Relaxed surfaces of MgInNi2 (Fm-3m)

Miller indices refer to the conventional cell with roughly a = 6.1 Å. A slab's termination, or an adsorbate's site, needn't be the most stable one. Unless it was free, the lattice is the bulk crystal's, which may come from another functional.

A (110) slab (7 In, 7 Mg and 14 Ni atoms), relaxed in r2SCAN:
28
Lattice="4.3261 0 0 0 6.1181 0 0 0 27.3184" pbc="T T F"
Mg 0 0 7.037
In 0 3.059 6.967
Ni 2.163 1.705 7.391
Ni 2.163 4.413 7.391
In 2.163 0 9.323
Ni 0 1.554 9.257
Ni 0 4.564 9.257
Mg 2.163 3.059 9.461
Mg 0 0 11.457
Ni 2.163 1.504 11.513
In 0 3.059 11.499
Ni 2.163 4.614 11.513
In 2.163 0 13.659
Ni 0 1.511 13.659
Mg 2.163 3.059 13.659
Ni 0 4.607 13.659
Ni 2.163 1.504 15.806
In 0 3.059 15.82
Ni 2.163 4.614 15.806
Mg 0 0 15.862
Mg 2.163 3.059 17.857
In 2.163 0 17.996
Ni 0 1.554 18.062
Ni 0 4.564 18.062
Ni 2.163 1.705 19.927
Ni 2.163 4.413 19.927
Mg 0 0 20.282
In 0 3.059 20.352

A (331) slab (16 In, 16 Mg and 32 Ni atoms), relaxed in r2SCAN:
64
Lattice="4.3261 0 0 0 18.8572 0 0 0 25.5687" pbc="T T F"
Mg 0 18.82 7.269
In 0 15.827 7.685
In 2.163 6.391 7.759
Ni 2.163 17.212 7.835
Ni 0 7.676 7.873
Mg 2.163 3.449 8.371
Ni 0 5.105 8.412
Mg 0 12.904 8.434
Ni 2.163 14.599 8.392
Ni 0 2.023 9.049
In 0 9.923 9.075
Ni 2.163 11.367 9.124
In 2.163 0.542 9.211
Ni 2.163 8.473 9.503
Ni 0 17.836 9.632
Mg 0 6.96 10.134
Mg 2.163 16.395 10.127
Ni 2.163 5.415 10.32
Ni 0 14.91 10.271
In 0 3.989 10.7
In 2.163 13.4 10.652
Ni 2.163 2.502 10.98
Ni 0 11.839 10.953
Mg 0 0.982 11.392
Mg 2.163 10.374 11.403
Ni 0 8.983 11.723
Ni 2.163 18.39 11.732
In 2.163 7.442 12.063
In 0 16.855 12.112
Ni 0 5.95 12.501
Ni 2.163 15.341 12.469
Mg 0 13.872 12.747
Mg 2.163 4.489 12.821
Ni 0 3.02 13.1
Ni 2.163 12.411 13.068
In 2.163 1.506 13.456
In 0 10.919 13.505
Ni 2.163 9.378 13.845
Ni 0 18.828 13.837
Mg 0 7.986 14.165
Mg 2.163 17.379 14.176
Ni 2.163 6.522 14.616
Ni 0 15.858 14.589
In 0 4.961 14.916
In 2.163 14.372 14.868
Ni 0 12.946 15.249
Ni 2.163 3.451 15.298
Mg 0 1.966 15.442
Mg 2.163 11.401 15.434
Ni 2.163 0.525 15.937
Ni 0 9.888 16.065
Ni 0 6.994 16.444
In 0 17.819 16.357
In 2.163 8.438 16.494
Ni 2.163 16.338 16.519
Mg 2.163 5.457 17.135
Ni 0 3.762 17.176
Ni 2.163 13.256 17.157
Mg 0 14.912 17.197
Ni 0 1.149 17.733
Ni 2.163 10.685 17.696
In 0 11.97 17.809
In 2.163 2.534 17.884
Mg 2.163 18.398 18.3

A (111) slab (4 In, 4 Mg and 8 Ni atoms), relaxed in r2SCAN with the first 6 atoms held:
16
Lattice="4.3261 0 0 -2.1631 3.7465 0 0 0 27.586" pbc="T T F"
Ni 2.163 1.249 11.585
In 0 0 12.468
Ni 0 2.498 13.351
Mg 2.163 1.249 14.235
Ni 0 0 15.118
In 0 2.498 16.001
Mg 0 0 7.19
Ni 0 2.498 8.247
In 2.163 1.249 8.867
Ni 0 0 9.815
Mg 0 2.498 10.749
Ni 2.163 1.249 16.869
Mg 0 0 17.682
Ni 0 2.498 18.759
In 2.163 1.249 19.646
Ni 0 0 20.05

A (221) slab (11 In, 11 Mg and 22 Ni atoms), relaxed in r2SCAN:
44
Lattice="4.3261 0 0 0 12.9784 0 0 0 25.5565" pbc="T T F"
In 0 2.815 7.565
Ni 2.163 4.103 7.55
Mg 2.163 9.429 7.766
Ni 2.163 1.607 8.356
In 2.163 6.456 8.53
Ni 0 7.87 8.457
Mg 0 12.936 8.511
Ni 0 5.066 9.09
Ni 2.163 11.596 9.334
In 0 10.14 9.648
Mg 2.163 3.632 9.873
Ni 0 2.13 10.224
Ni 2.163 8.6 10.196
In 2.163 0.742 10.75
Mg 0 7.173 10.801
Ni 2.163 5.815 11.235
Ni 0 12.253 11.219
In 0 4.337 11.744
Mg 2.163 10.789 11.769
Ni 0 9.389 12.224
Ni 2.163 2.892 12.328
Mg 0 1.442 12.778
In 2.163 7.931 12.778
Ni 2.163 12.97 13.228
Ni 0 6.474 13.332
Mg 2.163 5.073 13.788
In 0 11.525 13.812
Ni 0 3.609 14.337
Ni 2.163 10.048 14.322
In 2.163 2.142 14.806
Mg 0 8.689 14.755
Ni 0 0.754 15.333
Ni 2.163 7.263 15.361
Mg 2.163 12.23 15.683
In 0 5.723 15.909
Ni 2.163 4.266 16.222
Ni 0 10.796 16.467
Mg 0 2.927 17.045
In 2.163 9.406 17.026
Ni 0 7.993 17.099
Ni 2.163 1.277 17.2
Mg 2.163 6.433 17.791
In 0 0.069 17.991
Ni 2.163 11.759 18.006
